Relaxed structures: I-42d ZnGeAs2(101) on F-43m InP(110)

2 cells of ZnGeAs2(101) on 3 of InP(110), with [010] along [001]; the film is strained by +4.1% and −0.2% in the plane and −1.5% along its normal. The learned potential PET-MAD placed the film on the substrate, for up to three pairs of terminations. DFT then relaxed up to 6 Å on each side of the interface, with the rest of the substrate held and the rest of the film rigid, and the same atoms of each slab alone.

The strained slab of I-42d ZnGeAs2(101) alone (40 As, 20 Ge and 20 Zn atoms), relaxed in r2SCAN+rVV10:
80
Lattice="0 5.886 0 -12.4861 0 0 0 0 38.4" pbc="T T F"
As -6.546 3.416 6.602
Zn -5.134 1.663 7.128
Zn -8.142 2.055 7.867
As -10.291 3.21 7.974
As -3.773 5.867 8.029
Ge -5.765 4.515 8.631
As -1.516 3.046 9.052
Ge -11.927 1.92 9.178
As -7.648 0.111 9.256
Ge -3.316 1.569 9.878
Ge -9.531 4.582 9.862
As -5.187 3.058 10.535
As -11.473 0.039 10.561
Zn -7.073 1.606 11.129
Zn -0.93 4.462 11.06
As -8.95 3.105 11.732
As -2.72 0.131 11.755
Zn -10.817 1.621 12.386
Zn -4.584 4.541 12.371
As -6.466 0.118 12.984
As -0.223 3.061 12.984
Ge -2.103 1.599 13.607
Ge -8.347 4.542 13.607
As -10.234 0.1 14.226
As -3.991 3.043 14.226
Ge -5.87 1.595 14.849
Ge -12.113 4.538 14.849
As -1.501 0.123 15.47
As -7.744 3.066 15.47
Zn -9.623 1.595 16.087
Zn -3.38 4.538 16.087
As -5.25 0.136 16.712
As -11.493 3.079 16.712
Zn -0.886 1.6 17.335
Zn -7.129 4.543 17.335
As -9.015 0.118 17.954
As -2.772 3.061 17.954
Ge -4.652 1.599 18.577
Ge -10.896 4.542 18.577
As -0.297 0.1 19.196
As -6.54 3.043 19.196
Ge -8.419 1.595 19.819
Ge -2.176 4.538 19.819
As -4.05 0.123 20.441
As -10.293 3.066 20.441
Zn -12.171 1.595 21.057
Zn -5.928 4.538 21.057
As -7.799 0.136 21.682
As -1.556 3.079 21.682
Zn -3.434 1.6 22.305
Zn -9.678 4.543 22.305
As -11.564 0.118 22.925
As -5.321 3.061 22.925
Ge -7.201 1.599 23.547
Ge -0.958 4.542 23.547
As -2.846 0.1 24.166
As -9.089 3.043 24.166
Ge -10.968 1.595 24.789
Ge -4.725 4.538 24.789
As -6.599 0.123 25.411
As -0.356 3.066 25.411
Zn -2.234 1.595 26.027
Zn -8.477 4.538 26.027
As -4.099 3.071 26.636
As -10.344 0.157 26.663
Zn -5.881 1.518 27.334
Zn -12.229 4.558 27.268
As -7.817 2.989 27.834
As -1.637 0.12 27.861
Ge -9.754 1.636 28.548
Ge -3.515 4.511 28.518
As -11.645 3.054 29.126
Ge -7.36 4.861 29.241
As -5.296 0.121 29.351
Ge -1.053 1.578 29.772
As -8.994 0.259 30.44
As -3.043 2.934 30.373
Zn -11.143 4.982 30.543
Zn -1.673 4.608 31.258
As -0.255 0.464 31.788
